Relaxed structures from a DFT study of Al substituting for Si at the (103)[010] symmetric tilt grain boundary in C11b WSi2

They can include metastable forms and reference structures, such as a clean host or a free molecule. Learned potentials proposed many of the starting structures, and made any amorphous part.

A periodic cell (AlSi139W70), relaxed in r2SCAN with the first 15 atoms held:
210
Lattice="8.029 -6.1993 0 8.029 6.1993 0 0 0 28.3494" pbc="T T T"
Si 8.029 -5.702 0
W 6.423 -3.681 0
W 9.635 -3.681 0
Si 4.817 -1.635 0
Si 8.029 -1.635 0
Si 11.241 -1.635 0
Si 3.212 0.497 0
Si 6.423 0.497 0
Si 9.635 0.497 0
Si 12.846 0.497 0
W 4.817 2.518 0
W 8.029 2.518 0
W 11.241 2.518 0
Si 6.423 4.564 0
Si 9.635 4.564 0
Si 8.029 -4.107 2.029
Si 3.212 -2.025 2.026
Si 6.423 -2.024 2.026
Si 9.635 -2.025 2.026
Si 12.846 -2.024 2.026
W 1.605 0.031 2.042
W 4.817 0.031 2.042
W 8.029 0.031 2.042
W 11.24 0.031 2.042
W 14.452 0.031 2.042
Si 3.212 2.092 2.029
Si 6.423 2.092 2.029
Si 9.635 2.092 2.029
Si 12.846 2.092 2.029
Si 8.029 4.175 2.026
Si 3.212 -0.397 4.049
Si 6.423 -0.397 4.049
Si 9.635 -0.397 4.049
Si 12.846 -0.397 4.049
Si 8.029 5.803 4.049
Si 6.423 -4.512 4.064
Si 9.635 -4.512 4.064
W 4.817 -2.452 4.052
W 8.029 -2.453 4.052
W 11.241 -2.453 4.052
Si 4.817 1.687 4.064
Si 8.029 1.687 4.064
Si 11.241 1.687 4.064
W 6.423 3.747 4.052
W 9.635 3.747 4.052
W 8.029 -4.946 6.076
Si 6.423 -2.886 6.066
Si 9.635 -2.885 6.065
Si 1.606 -0.805 6.085
Si 4.817 -0.806 6.085
Si 8.029 -0.806 6.085
Si 11.241 -0.806 6.085
Si 14.452 -0.806 6.085
W 3.211 1.253 6.076
W 6.423 1.253 6.076
W 9.634 1.253 6.076
W 12.846 1.253 6.076
Si 4.817 3.314 6.066
Si 8.029 3.314 6.066
Si 11.24 3.314 6.066
Si 4.816 -3.3 8.111
Si 8.029 -3.299 8.11
Si 11.241 -3.299 8.11
W 3.211 -1.238 8.096
W 6.421 -1.239 8.094
W 9.635 -1.24 8.094
W 12.848 -1.239 8.094
Si 1.605 0.821 8.092
Si 4.816 0.821 8.09
Si 8.028 0.82 8.091
Si 11.241 0.82 8.091
Si 14.453 0.821 8.09
Si 6.424 2.899 8.111
Si 9.635 2.9 8.111
W 8.029 4.962 8.096
Si 8.028 -5.788 10.128
W 6.423 -3.733 10.117
W 9.635 -3.727 10.125
Si 4.817 -1.672 10.112
Si 8.03 -1.672 10.113
Si 11.239 -1.672 10.113
Si 3.212 0.412 10.128
Si 6.423 0.411 10.125
Si 9.635 0.41 10.123
Si 12.846 0.411 10.125
W 4.817 2.466 10.117
W 8.031 2.47 10.121
W 11.238 2.47 10.121
Si 6.423 4.527 10.112
Si 9.634 4.525 10.113
Si 8.031 -4.158 12.148
Si 3.21 -2.079 12.146
Si 6.426 -2.08 12.144
Si 12.843 -2.08 12.144
W 1.606 -0.018 12.132
W 4.816 -0.019 12.136
W 8 -0.008 12.103
W 11.27 -0.008 12.103
W 14.454 -0.019 12.137
Si 3.209 2.041 12.148
Si 6.416 2.042 12.147
Si 12.853 2.042 12.147
Si 8.03 4.121 12.146
Si 9.634 -2.058 12.173
Si 9.634 2.022 12.166
Si 6.429 -4.55 14.175
Si 9.635 -4.556 14.175
W 4.818 -2.497 14.175
W 8.012 -2.532 14.175
W 11.257 -2.532 14.175
Si 3.215 -0.479 14.175
Si 6.451 -0.489 14.175
Si 12.818 -0.489 14.175
Al 9.635 -0.409 14.175
Si 4.812 1.649 14.175
Si 8.007 1.672 14.175
Si 11.262 1.672 14.175
W 6.422 3.702 14.175
W 9.635 3.704 14.175
Si 8.025 5.72 14.175
Si 8.031 -4.159 16.201
Si 3.21 -2.079 16.204
Si 6.426 -2.08 16.206
Si 9.635 -2.058 16.177
Si 12.844 -2.08 16.206
W 1.606 -0.018 16.219
W 4.816 -0.019 16.212
W 8.001 -0.009 16.247
W 11.27 -0.009 16.247
W 14.455 -0.019 16.212
Si 3.208 2.041 16.201
Si 6.417 2.042 16.203
Si 9.634 2.022 16.184
Si 12.853 2.042 16.203
Si 8.03 4.121 16.204
Si 8.028 -5.788 18.221
W 6.423 -3.733 18.233
W 9.635 -3.727 18.225
Si 4.817 -1.672 18.238
Si 8.03 -1.673 18.237
Si 11.239 -1.673 18.237
Si 3.212 0.412 18.221
Si 6.424 0.411 18.225
Si 9.635 0.41 18.226
Si 12.846 0.411 18.225
W 4.817 2.466 18.233
W 8.031 2.47 18.229
W 11.239 2.47 18.229
Si 6.423 4.527 18.238
Si 9.635 4.525 18.237
Si 4.816 -3.3 20.238
Si 8.029 -3.299 20.24
Si 11.241 -3.299 20.24
Si 6.424 2.899 20.238
Si 9.635 2.9 20.239
W 3.211 -1.238 20.253
W 6.421 -1.239 20.256
W 9.635 -1.24 20.256
W 12.849 -1.239 20.256
Si 1.606 0.821 20.258
Si 4.817 0.821 20.26
Si 8.029 0.82 20.259
Si 11.241 0.82 20.259
Si 14.453 0.821 20.26
W 8.03 4.962 20.254
W 8.029 -4.946 22.273
Si 6.423 -2.886 22.284
Si 9.635 -2.885 22.285
Si 1.606 -0.805 22.264
Si 4.818 -0.806 22.264
Si 8.029 -0.806 22.264
Si 11.241 -0.806 22.264
Si 14.452 -0.806 22.264
W 3.211 1.253 22.273
W 6.423 1.253 22.274
W 9.635 1.254 22.274
W 12.846 1.254 22.274
Si 4.818 3.314 22.284
Si 8.029 3.314 22.284
Si 11.24 3.314 22.284
Si 6.424 -4.512 24.286
Si 9.635 -4.512 24.286
W 4.817 -2.452 24.297
W 8.029 -2.453 24.298
W 11.241 -2.453 24.298
Si 3.212 -0.397 24.3
Si 6.423 -0.397 24.3
Si 9.635 -0.397 24.3
Si 12.847 -0.397 24.3
Si 4.818 1.687 24.286
Si 8.029 1.687 24.286
Si 11.241 1.687 24.286
W 6.423 3.747 24.298
W 9.635 3.747 24.298
Si 8.029 5.803 24.3
Si 8.029 -4.107 26.321
Si 3.212 -2.024 26.323
Si 6.423 -2.024 26.323
Si 9.635 -2.024 26.323
Si 12.847 -2.024 26.323
W 1.606 0.031 26.308
W 4.817 0.031 26.307
W 8.029 0.031 26.307
W 11.24 0.031 26.308
W 14.452 0.031 26.307
Si 3.212 2.092 26.321
Si 6.423 2.093 26.321
Si 9.635 2.093 26.321
Si 12.847 2.092 26.321
Si 8.029 4.175 26.323

A periodic cell (AlSi139W70), relaxed in r2SCAN with the first 15 atoms held:
210
Lattice="8.029 -6.1993 0 8.029 6.1993 0 0 0 28.3494" pbc="T T T"
Si 8.029 -5.702 0
W 6.423 -3.681 0
W 9.635 -3.681 0
Si 4.817 -1.635 0
Si 8.029 -1.635 0
Si 11.241 -1.635 0
Si 3.212 0.497 0
Si 6.423 0.497 0
Si 9.635 0.497 0
Si 12.846 0.497 0
W 4.817 2.518 0
W 8.029 2.518 0
W 11.241 2.518 0
Si 6.423 4.564 0
Si 9.635 4.564 0
Si 8.029 -4.108 2.029
Si 3.212 -2.026 2.027
Si 6.423 -2.026 2.027
Si 9.635 -2.026 2.027
Si 12.846 -2.026 2.027
W 1.606 0.03 2.041
W 4.817 0.03 2.041
W 8.029 0.03 2.041
W 11.24 0.03 2.041
W 14.452 0.03 2.041
Si 3.212 2.091 2.029
Si 6.423 2.091 2.029
Si 9.635 2.091 2.029
Si 12.847 2.091 2.029
Si 8.029 4.174 2.027
Si 3.212 -0.399 4.05
Si 6.423 -0.399 4.049
Si 9.634 -0.399 4.049
Si 12.846 -0.399 4.05
Si 8.029 5.8 4.049
Si 6.423 -4.515 4.064
Si 9.635 -4.515 4.064
W 4.817 -2.454 4.051
W 8.029 -2.454 4.051
W 11.24 -2.455 4.051
Si 4.817 1.685 4.064
Si 8.029 1.685 4.064
Si 11.241 1.685 4.064
W 6.423 3.745 4.052
W 9.634 3.745 4.052
W 8.029 -4.95 6.072
Si 6.423 -2.889 6.066
Si 9.634 -2.889 6.066
Si 1.606 -0.808 6.086
Si 4.818 -0.809 6.086
Si 8.029 -0.809 6.085
Si 11.239 -0.809 6.086
Si 14.452 -0.808 6.086
W 3.213 1.25 6.073
W 6.423 1.252 6.074
W 9.634 1.252 6.075
W 12.845 1.25 6.073
Si 4.817 3.311 6.066
Si 8.029 3.313 6.068
Si 11.24 3.311 6.066
Si 4.819 -3.305 8.11
Si 8.029 -3.305 8.106
Si 11.238 -3.305 8.11
W 3.212 -1.243 8.093
W 6.425 -1.239 8.094
W 9.632 -1.239 8.094
W 12.846 -1.243 8.093
Si 1.604 0.816 8.092
Si 4.817 0.817 8.09
Si 8.028 0.817 8.091
Si 11.24 0.817 8.09
Si 14.453 0.816 8.092
Si 6.421 2.897 8.111
Si 9.636 2.897 8.111
W 8.029 4.961 8.103
W 6.401 -3.732 10.094
W 9.656 -3.732 10.094
Si 4.817 -1.674 10.113
Si 8.028 -1.692 10.123
Si 11.24 -1.674 10.113
Si 3.213 0.406 10.123
Si 6.425 0.409 10.124
Si 9.632 0.409 10.124
Si 12.844 0.405 10.123
W 4.817 2.462 10.122
W 8.028 2.466 10.117
W 11.24 2.462 10.122
Si 6.421 4.526 10.112
Si 9.635 4.526 10.112
Si 8.028 -5.772 10.155
Si 3.216 -2.083 12.144
Si 12.841 -2.082 12.144
W 1.641 -0.058 12.139
W 14.416 -0.058 12.139
W 4.825 -0.014 12.13
W 8.028 -0.005 12.132
W 11.231 -0.014 12.131
Si 3.188 2.037 12.148
Si 6.42 2.041 12.146
Si 9.636 2.041 12.146
Si 12.868 2.036 12.148
Si 8.028 4.115 12.144
Al 8.028 -4.148 12.174
Si 6.43 -2.076 12.155
Si 9.626 -2.076 12.155
Si 6.423 -4.54 14.181
Si 9.634 -4.54 14.181
W 4.813 -2.499 14.181
W 8.029 -2.471 14.214
W 11.244 -2.499 14.181
Si 3.213 -0.482 14.177
Si 6.421 -0.474 14.174
Si 9.636 -0.474 14.174
Si 12.844 -0.481 14.177
Si 8.029 1.65 14.174
Si 4.818 1.653 14.17
Si 11.24 1.653 14.17
W 6.425 3.695 14.182
W 9.632 3.695 14.182
Si 8.029 5.724 14.162
Si 8.029 -4.148 16.212
Si 3.207 -2.074 16.202
Si 6.418 -2.071 16.21
Si 9.64 -2.071 16.21
Si 12.851 -2.075 16.202
W 1.6 -0.01 16.219
W 4.812 -0.012 16.215
W 8.03 -0.01 16.224
W 11.248 -0.012 16.215
W 14.46 -0.01 16.218
Si 3.21 2.045 16.202
Si 6.424 2.042 16.2
Si 9.634 2.042 16.201
Si 12.847 2.045 16.202
Si 8.029 4.123 16.202
Si 8.029 -5.783 18.225
W 6.421 -3.726 18.235
W 9.638 -3.726 18.235
Si 4.815 -1.667 18.241
Si 8.029 -1.668 18.241
Si 11.243 -1.667 18.241
Si 3.21 0.416 18.223
Si 6.423 0.417 18.225
Si 9.635 0.416 18.225
Si 12.848 0.416 18.223
W 4.819 2.471 18.231
W 8.029 2.471 18.233
W 11.239 2.471 18.231
Si 6.425 4.531 18.238
Si 9.633 4.531 18.238
Si 4.817 -3.296 20.242
Si 8.029 -3.295 20.243
Si 11.242 -3.296 20.242
Si 6.424 2.903 20.241
Si 9.635 2.903 20.241
W 3.212 -1.235 20.254
W 6.422 -1.235 20.255
W 9.636 -1.235 20.255
W 12.847 -1.235 20.254
Si 1.606 0.824 20.262
Si 4.817 0.824 20.261
Si 8.029 0.824 20.261
Si 11.241 0.824 20.261
Si 14.452 0.824 20.262
W 8.029 4.965 20.255
W 8.029 -4.943 22.274
Si 6.423 -2.882 22.286
Si 9.635 -2.882 22.286
Si 1.606 -0.803 22.266
Si 4.817 -0.803 22.266
Si 8.029 -0.803 22.265
Si 11.241 -0.803 22.266
Si 14.452 -0.803 22.266
W 3.212 1.256 22.274
W 6.423 1.256 22.274
W 9.635 1.256 22.274
W 12.846 1.256 22.274
Si 4.818 3.317 22.286
Si 8.029 3.317 22.286
Si 11.24 3.317 22.286
Si 6.423 -4.51 24.287
Si 9.635 -4.51 24.287
W 4.817 -2.45 24.298
W 8.029 -2.45 24.298
W 11.241 -2.45 24.298
Si 3.212 -0.395 24.301
Si 6.423 -0.395 24.301
Si 9.635 -0.395 24.301
Si 12.846 -0.395 24.301
Si 4.818 1.689 24.287
Si 8.029 1.689 24.287
Si 11.241 1.689 24.287
W 6.423 3.749 24.298
W 9.635 3.749 24.298
Si 8.029 5.805 24.301
Si 8.029 -4.105 26.322
Si 3.212 -2.023 26.324
Si 6.423 -2.023 26.324
Si 9.635 -2.023 26.324
Si 12.847 -2.023 26.324
W 1.605 0.032 26.307
W 4.817 0.033 26.307
W 8.028 0.033 26.307
W 11.24 0.033 26.307
W 14.452 0.032 26.307
Si 3.212 2.094 26.322
Si 6.423 2.094 26.322
Si 9.635 2.094 26.322
Si 12.847 2.094 26.322
Si 8.029 4.176 26.324

A periodic cell (AlSi139W70), relaxed in r2SCAN with the first 15 atoms held:
210
Lattice="8.029 -6.1993 0 8.029 6.1993 0 0 0 28.3494" pbc="T T T"
Si 8.029 -5.702 0
W 6.423 -3.681 0
W 9.635 -3.681 0
Si 4.817 -1.635 0
Si 8.029 -1.635 0
Si 11.241 -1.635 0
Si 3.212 0.497 0
Si 6.423 0.497 0
Si 9.635 0.497 0
Si 12.846 0.497 0
W 4.817 2.518 0
W 8.029 2.518 0
W 11.241 2.518 0
Si 6.423 4.564 0
Si 9.635 4.564 0
Si 8.029 -4.107 2.028
Si 3.212 -2.024 2.026
Si 6.423 -2.024 2.026
Si 9.635 -2.024 2.026
Si 12.846 -2.024 2.026
W 1.605 0.031 2.042
W 4.817 0.031 2.042
W 8.029 0.031 2.041
W 11.24 0.031 2.042
W 14.452 0.031 2.041
Si 3.212 2.093 2.028
Si 6.423 2.093 2.028
Si 9.635 2.093 2.028
Si 12.847 2.093 2.028
Si 8.029 4.175 2.026
Si 3.212 -0.397 4.049
Si 6.423 -0.397 4.049
Si 9.635 -0.397 4.049
Si 12.846 -0.397 4.049
Si 8.029 5.803 4.049
Si 6.423 -4.512 4.063
Si 9.635 -4.512 4.063
W 4.818 -2.453 4.051
W 8.029 -2.452 4.051
W 11.24 -2.452 4.051
Si 4.817 1.687 4.063
Si 8.029 1.687 4.063
Si 11.241 1.687 4.063
W 6.423 3.747 4.051
W 9.635 3.747 4.051
W 8.028 -4.946 6.074
Si 6.423 -2.885 6.065
Si 9.634 -2.885 6.065
Si 1.606 -0.806 6.084
Si 4.817 -0.806 6.084
Si 8.029 -0.806 6.084
Si 11.24 -0.806 6.084
Si 14.452 -0.806 6.084
W 3.212 1.254 6.074
W 6.423 1.253 6.075
W 9.634 1.254 6.074
W 12.846 1.253 6.075
Si 4.817 3.314 6.065
Si 8.028 3.314 6.064
Si 11.241 3.314 6.064
Si 4.818 -3.3 8.109
Si 8.029 -3.298 8.109
Si 11.24 -3.298 8.109
W 3.213 -1.238 8.092
W 6.423 -1.239 8.095
W 9.635 -1.237 8.094
W 12.846 -1.239 8.095
Si 1.605 0.821 8.089
Si 4.817 0.821 8.089
Si 8.028 0.82 8.09
Si 11.24 0.82 8.09
Si 14.452 0.821 8.089
Si 6.422 2.9 8.109
Si 9.635 2.9 8.108
W 8.027 4.961 8.092
Si 8.027 -5.788 10.124
W 6.424 -3.731 10.121
W 9.634 -3.728 10.114
Si 4.816 -1.671 10.111
Si 8.031 -1.67 10.113
Si 11.238 -1.67 10.113
Si 3.212 0.412 10.124
Si 6.421 0.412 10.126
Si 9.634 0.412 10.125
Si 12.847 0.412 10.126
W 4.816 2.468 10.121
W 8.027 2.467 10.116
W 11.242 2.467 10.116
Si 6.423 4.529 10.112
Si 9.634 4.526 10.107
Si 3.213 -2.081 12.145
Si 6.421 -2.075 12.144
Si 12.848 -2.075 12.144
W 1.606 -0.039 12.104
W 4.819 -0.017 12.133
W 8.03 -0.01 12.128
W 11.239 -0.01 12.128
W 14.45 -0.016 12.133
Si 9.634 2.04 12.147
Si 8.027 4.118 12.145
Si 8.038 -4.16 12.152
Si 9.634 -2.084 12.163
Si 3.202 2.04 12.152
Si 6.422 2.04 12.151
Si 12.847 2.04 12.15
Si 6.433 -4.541 14.175
Al 9.635 -4.541 14.175
W 4.811 -2.501 14.175
W 8 -2.451 14.175
W 11.269 -2.451 14.175
Si 3.191 -0.484 14.175
Si 6.424 -0.475 14.175
Si 9.634 -0.467 14.175
Si 12.845 -0.475 14.175
Si 8.028 1.649 14.175
Si 11.241 1.649 14.175
Si 4.808 1.658 14.174
W 6.429 3.698 14.175
W 9.634 3.687 14.175
Si 8.049 5.716 14.175
Si 8.038 -4.16 16.198
Si 3.213 -2.081 16.206
Si 6.421 -2.075 16.206
Si 9.635 -2.083 16.188
Si 12.848 -2.075 16.206
W 1.606 -0.039 16.247
W 4.82 -0.017 16.215
W 8.031 -0.01 16.222
W 11.24 -0.01 16.223
W 14.451 -0.016 16.216
Si 3.202 2.04 16.198
Si 6.422 2.04 16.199
Si 9.635 2.039 16.203
Si 12.847 2.04 16.199
Si 8.027 4.118 16.206
Si 8.028 -5.788 18.226
W 6.424 -3.731 18.229
W 9.635 -3.728 18.236
Si 4.817 -1.671 18.238
Si 8.031 -1.67 18.237
Si 11.238 -1.67 18.237
Si 3.213 0.411 18.225
Si 6.422 0.412 18.224
Si 9.635 0.412 18.224
Si 12.848 0.412 18.224
W 4.817 2.468 18.229
W 8.027 2.467 18.233
W 11.242 2.467 18.233
Si 6.423 4.528 18.238
Si 9.635 4.526 18.243
Si 4.818 -3.3 20.241
Si 8.029 -3.298 20.241
Si 11.241 -3.298 20.241
Si 6.423 2.9 20.241
Si 9.635 2.9 20.241
W 3.213 -1.238 20.257
W 6.423 -1.239 20.254
W 9.635 -1.237 20.256
W 12.847 -1.239 20.254
Si 1.606 0.821 20.26
Si 4.817 0.821 20.261
Si 8.029 0.82 20.26
Si 11.241 0.82 20.26
Si 14.452 0.821 20.261
W 8.028 4.961 20.257
W 8.028 -4.946 22.275
Si 6.423 -2.885 22.285
Si 9.635 -2.885 22.285
Si 1.606 -0.805 22.265
Si 4.818 -0.806 22.265
Si 8.029 -0.805 22.265
Si 11.24 -0.805 22.265
Si 14.452 -0.806 22.265
W 3.212 1.254 22.275
W 6.423 1.253 22.274
W 9.635 1.254 22.275
W 12.846 1.253 22.274
Si 4.817 3.315 22.285
Si 8.029 3.314 22.285
Si 11.241 3.314 22.285
Si 6.424 -4.512 24.287
Si 9.635 -4.512 24.287
W 4.818 -2.453 24.299
W 8.029 -2.452 24.298
W 11.241 -2.452 24.299
Si 3.212 -0.397 24.301
Si 6.423 -0.397 24.301
Si 9.635 -0.397 24.301
Si 12.846 -0.397 24.301
Si 4.818 1.687 24.287
Si 8.029 1.687 24.287
Si 11.241 1.687 24.287
W 6.423 3.747 24.299
W 9.635 3.747 24.299
Si 8.029 5.803 24.301
Si 8.029 -4.107 26.321
Si 3.212 -2.024 26.323
Si 6.424 -2.024 26.323
Si 9.635 -2.024 26.323
Si 12.847 -2.024 26.323
W 1.605 0.031 26.308
W 4.817 0.031 26.308
W 8.029 0.031 26.308
W 11.24 0.031 26.308
W 14.452 0.031 26.308
Si 3.212 2.092 26.321
Si 6.423 2.093 26.321
Si 9.635 2.093 26.321
Si 12.847 2.092 26.321
Si 8.029 4.175 26.323

A periodic cell (AlSi139W70), relaxed in r2SCAN with the first 15 atoms held:
210
Lattice="8.029 -6.1993 0 8.029 6.1993 0 0 0 28.3494" pbc="T T T"
Si 8.029 -5.702 0
W 6.423 -3.681 0
W 9.635 -3.681 0
Si 4.817 -1.635 0
Si 8.029 -1.635 0
Si 11.241 -1.635 0
Si 3.212 0.497 0
Si 6.423 0.497 0
Si 9.635 0.497 0
Si 12.846 0.497 0
W 4.817 2.518 0
W 8.029 2.518 0
W 11.241 2.518 0
Si 6.423 4.564 0
Si 9.635 4.564 0
Si 8.029 -4.107 2.029
Si 3.212 -2.025 2.027
Si 6.423 -2.025 2.026
Si 9.635 -2.025 2.027
Si 12.847 -2.025 2.027
W 1.605 0.031 2.041
W 4.817 0.031 2.041
W 8.029 0.031 2.041
W 11.24 0.031 2.041
W 14.452 0.031 2.041
Si 3.212 2.093 2.029
Si 6.423 2.093 2.029
Si 9.635 2.093 2.029
Si 12.846 2.092 2.029
Si 8.029 4.175 2.026
Si 3.212 -0.397 4.049
Si 6.424 -0.397 4.049
Si 9.635 -0.397 4.049
Si 12.846 -0.397 4.049
Si 8.029 5.803 4.049
Si 6.423 -4.512 4.063
Si 9.635 -4.512 4.063
W 4.817 -2.452 4.051
W 8.029 -2.452 4.051
W 11.241 -2.452 4.051
Si 4.818 1.687 4.063
Si 8.03 1.687 4.063
Si 11.241 1.687 4.063
W 6.423 3.747 4.051
W 9.635 3.747 4.051
W 8.028 -4.945 6.072
Si 6.422 -2.885 6.065
Si 9.634 -2.884 6.065
Si 1.606 -0.805 6.084
Si 4.818 -0.806 6.085
Si 8.029 -0.805 6.085
Si 11.24 -0.805 6.085
Si 14.452 -0.806 6.085
W 3.212 1.254 6.072
W 6.424 1.254 6.075
W 9.634 1.255 6.073
W 12.845 1.253 6.075
Si 4.818 3.315 6.065
Si 8.029 3.315 6.065
Si 11.24 3.315 6.065
Si 4.815 -3.299 8.11
Si 8.027 -3.299 8.106
Si 11.242 -3.299 8.106
W 3.212 -1.238 8.093
W 6.424 -1.238 8.096
W 9.635 -1.236 8.092
W 12.845 -1.238 8.096
Si 1.605 0.82 8.086
Si 4.817 0.822 8.09
Si 8.031 0.821 8.094
Si 11.238 0.821 8.094
Si 14.452 0.822 8.09
Si 6.425 2.9 8.11
Si 9.635 2.899 8.11
W 8.028 4.961 8.093
Si 8.027 -5.788 10.124
W 6.417 -3.73 10.117
W 9.634 -3.748 10.093
Si 4.817 -1.671 10.114
Si 8.032 -1.674 10.113
Si 11.236 -1.674 10.113
Si 3.212 0.411 10.124
Si 6.422 0.416 10.125
Si 9.634 0.402 10.146
Si 12.847 0.416 10.124
W 4.823 2.469 10.117
W 8.033 2.471 10.118
W 11.236 2.471 10.118
Si 6.423 4.528 10.114
Si 9.634 4.53 10.111
Si 8.032 -4.153 12.143
Si 3.211 -2.075 12.146
Si 6.44 -2.071 12.149
Al 9.634 -2.083 12.135
Si 12.829 -2.071 12.149
W 1.606 -0.019 12.135
W 4.805 -0.015 12.128
W 7.992 0.028 12.149
W 11.277 0.028 12.149
W 14.464 -0.014 12.128
Si 3.208 2.046 12.143
Si 6.421 2.049 12.149
Si 12.847 2.049 12.149
Si 8.028 4.124 12.146
Si 9.634 2.051 12.155
Si 6.424 -4.546 14.173
Si 9.635 -4.528 14.167
W 4.816 -2.495 14.175
W 8.006 -2.502 14.213
W 11.263 -2.502 14.213
Si 3.21 -0.476 14.173
Si 6.42 -0.476 14.179
Si 9.635 -0.502 14.161
Si 12.849 -0.476 14.179
Si 4.816 1.653 14.172
Si 8.029 1.657 14.181
Si 11.241 1.656 14.181
W 6.424 3.704 14.175
W 9.635 3.704 14.181
Si 8.031 5.723 14.173
Si 8.029 -4.161 16.204
Si 3.214 -2.074 16.202
Si 6.427 -2.081 16.207
Si 9.635 -2.082 16.211
Si 12.843 -2.081 16.207
W 1.607 -0.014 16.22
W 4.825 -0.015 16.213
W 8.038 -0.015 16.226
W 11.233 -0.015 16.226
W 14.446 -0.016 16.214
Si 3.211 2.038 16.204
Si 6.426 2.041 16.2
Si 9.635 2.04 16.201
Si 12.844 2.041 16.2
Si 8.027 4.125 16.202
Si 8.029 -5.786 18.225
W 6.421 -3.732 18.234
W 9.635 -3.734 18.237
Si 4.818 -1.671 18.239
Si 8.03 -1.673 18.241
Si 11.239 -1.673 18.241
Si 3.212 0.413 18.225
Si 6.426 0.412 18.223
Si 9.635 0.412 18.226
Si 12.845 0.412 18.223
W 4.82 2.467 18.234
W 8.029 2.471 18.231
W 11.241 2.471 18.231
Si 6.423 4.528 18.239
Si 9.635 4.529 18.238
Si 4.818 -3.299 20.241
Si 8.029 -3.3 20.242
Si 11.241 -3.3 20.242
Si 6.423 2.9 20.241
Si 9.635 2.901 20.241
W 3.212 -1.239 20.254
W 6.423 -1.239 20.255
W 9.635 -1.238 20.257
W 12.847 -1.239 20.255
Si 1.606 0.82 20.262
Si 4.818 0.82 20.261
Si 8.029 0.821 20.261
Si 11.241 0.821 20.261
Si 14.452 0.82 20.261
W 8.029 4.961 20.254
W 8.029 -4.946 22.275
Si 6.423 -2.885 22.286
Si 9.635 -2.885 22.286
Si 1.606 -0.805 22.265
Si 4.818 -0.805 22.265
Si 8.029 -0.806 22.265
Si 11.241 -0.806 22.265
Si 14.452 -0.805 22.265
W 3.212 1.253 22.275
W 6.423 1.254 22.274
W 9.635 1.254 22.274
W 12.846 1.254 22.274
Si 4.817 3.315 22.286
Si 8.029 3.315 22.285
Si 11.241 3.315 22.285
Si 6.424 -4.512 24.287
Si 9.635 -4.512 24.287
W 4.817 -2.452 24.298
W 8.029 -2.452 24.298
W 11.241 -2.452 24.298
Si 3.212 -0.397 24.301
Si 6.423 -0.396 24.301
Si 9.635 -0.396 24.301
Si 12.846 -0.396 24.301
Si 4.818 1.688 24.287
Si 8.029 1.688 24.287
Si 11.241 1.688 24.287
W 6.423 3.747 24.298
W 9.635 3.747 24.298
Si 8.029 5.803 24.301
Si 8.029 -4.106 26.322
Si 3.212 -2.024 26.324
Si 6.423 -2.024 26.324
Si 9.635 -2.024 26.324
Si 12.847 -2.024 26.324
W 1.605 0.031 26.308
W 4.817 0.031 26.308
W 8.028 0.032 26.308
W 11.24 0.032 26.308
W 14.452 0.031 26.308
Si 3.212 2.093 26.322
Si 6.423 2.093 26.322
Si 9.635 2.093 26.322
Si 12.847 2.093 26.321
Si 8.029 4.175 26.324
